Relaxed structures: Fm-3m YSe(100) on I4/mmm Th2N2Te(102)

4 cells of YSe(100) on 1 of Th2N2Te(102), with [011] along [010]; the film is strained by +0.9% and −4.9% in the plane and +0.6% along its normal. The learned potential PET-MAD placed the film on the substrate, for up to three pairs of terminations. DFT then relaxed up to 6 Å on each side of the interface, with the rest of the substrate held and the rest of the film rigid, and the same atoms of each slab alone.

The interface (22 N, 20 Se, 11 Te, 22 Th and 20 Y atoms), relaxed in r2SCAN+rVV10:
95
Lattice="4.0962 0 0 0 15.4389 0 0 0 46.08" pbc="T T F"
Th 2.046 13.398 6.886
N 4.093 14.288 7.205
Te 0.008 10.719 7.345
N 4.091 6.868 7.394
Th 2.041 7.755 7.917
Th 4.088 4.819 8.569
N 2.047 13.559 9.043
Te 2.05 2.023 9.088
N 2.044 5.804 9.104
Th 4.091 14.576 9.549
Th 2.045 11.517 10.257
N 4.096 4.813 10.829
Te 0.009 8.647 10.788
N 4.095 12.551 10.803
Th 2.04 5.758 11.463
Th 4.093 2.731 11.956
N 2.048 3.748 12.541
N 2.048 11.467 12.541
Te 2.048 15.327 12.541
Th 0 12.434 13.146
Th 2.048 9.414 13.671
N 0 2.661 14.277
Te 0 6.521 14.277
N 0 10.381 14.277
Th 2.048 3.628 14.882
Th 0 0.608 15.408
N 2.048 1.574 16.013
N 2.048 9.294 16.013
Te 2.048 13.153 16.013
Th 0 10.26 16.618
Th 2.048 7.24 17.143
N 0 0.487 17.749
Te 0 4.347 17.749
N 0 8.207 17.749
Th 2.048 1.454 18.354
Th 0 13.873 18.879
N 2.048 7.12 19.485
Te 2.048 10.98 19.485
N 2.048 14.84 19.485
Th 0 8.122 20.096
Th 2.048 5.111 20.679
Te 4.095 2.28 21.245
N 0 13.758 21.209
N 0 6.069 21.293
Th 2.048 14.771 21.748
Th 0 11.689 22.46
N 2.049 12.656 22.826
Te 2.049 8.823 22.958
N 2.049 5.054 23.089
Th 0 6.095 23.603
Th 2.049 3.11 24.284
Te 0.001 0.338 24.495
N 0.001 4.055 24.917
N 0.001 12.175 24.955
Th 2.049 13.218 25.009
Se 2.05 6.284 26.98
Y 0.002 4.311 27.233
Se 2.05 9.993 27.295
Se 2.05 2.356 27.373
Y 0.002 11.874 27.462
Y 0.002 0.398 27.625
Y 0.002 8.127 27.685
Se 2.05 13.874 27.805
Y 2.051 6.23 30.104
Y 2.051 2.358 30.3
Se 0.003 4.291 30.297
Y 2.051 10.008 30.267
Se 0.003 0.442 30.446
Se 0.003 8.11 30.449
Se 0.003 11.968 30.403
Y 2.051 13.947 30.499
Y 0.003 0.411 33.265
Se 2.051 2.341 33.265
Y 0.003 4.271 33.265
Se 2.051 6.201 33.265
Y 0.003 8.131 33.265
Se 2.051 10.061 33.265
Y 0.003 11.991 33.265
Se 2.051 13.921 33.265
Se 0.002 0.408 36.059
Se 0.002 4.268 36.059
Se 0.002 8.127 36.059
Se 0.002 11.987 36.059
Y 2.051 2.336 36.232
Y 2.051 6.196 36.232
Y 2.051 10.056 36.232
Y 2.051 13.915 36.232
Y 0.002 0.409 38.793
Y 0.002 4.269 38.793
Y 0.002 8.129 38.793
Y 0.002 11.989 38.793
Se 2.05 2.34 39.229
Se 2.05 6.2 39.229
Se 2.05 10.06 39.229
Se 2.05 13.919 39.229

The strained slab of Fm-3m YSe(100) alone (20 Se and 20 Y atoms), relaxed in r2SCAN+rVV10:
40
Lattice="4.0962 0 0 0 15.4389 0 0 0 25.6" pbc="T T F"
Se 2.063 2.37 6.735
Se 2.063 6.23 6.735
Se 2.063 10.09 6.735
Se 2.063 13.95 6.735
Y 0.015 0.44 7.267
Y 0.015 4.3 7.267
Y 0.015 8.16 7.267
Y 0.015 12.02 7.267
Y 2.064 2.37 9.732
Y 2.064 6.23 9.732
Y 2.064 10.089 9.732
Y 2.064 13.949 9.732
Se 0.016 0.44 10.016
Se 0.016 4.3 10.016
Se 0.016 8.159 10.016
Se 0.016 12.019 10.016
Y 0.017 0.442 12.806
Se 2.065 2.372 12.806
Y 0.017 4.302 12.806
Se 2.065 6.231 12.806
Y 0.017 8.161 12.806
Se 2.065 10.091 12.806
Y 0.017 12.021 12.806
Se 2.065 13.951 12.806
Se 0.015 0.438 15.601
Se 0.015 4.298 15.601
Se 0.015 8.158 15.601
Se 0.015 12.017 15.601
Y 2.064 2.367 15.774
Y 2.064 6.226 15.774
Y 2.064 10.086 15.774
Y 2.064 13.946 15.774
Y 0.015 0.44 18.334
Y 0.015 4.299 18.334
Y 0.015 8.159 18.334
Y 0.015 12.019 18.334
Se 2.063 2.371 18.77
Se 2.063 6.23 18.77
Se 2.063 10.09 18.77
Se 2.063 13.95 18.77
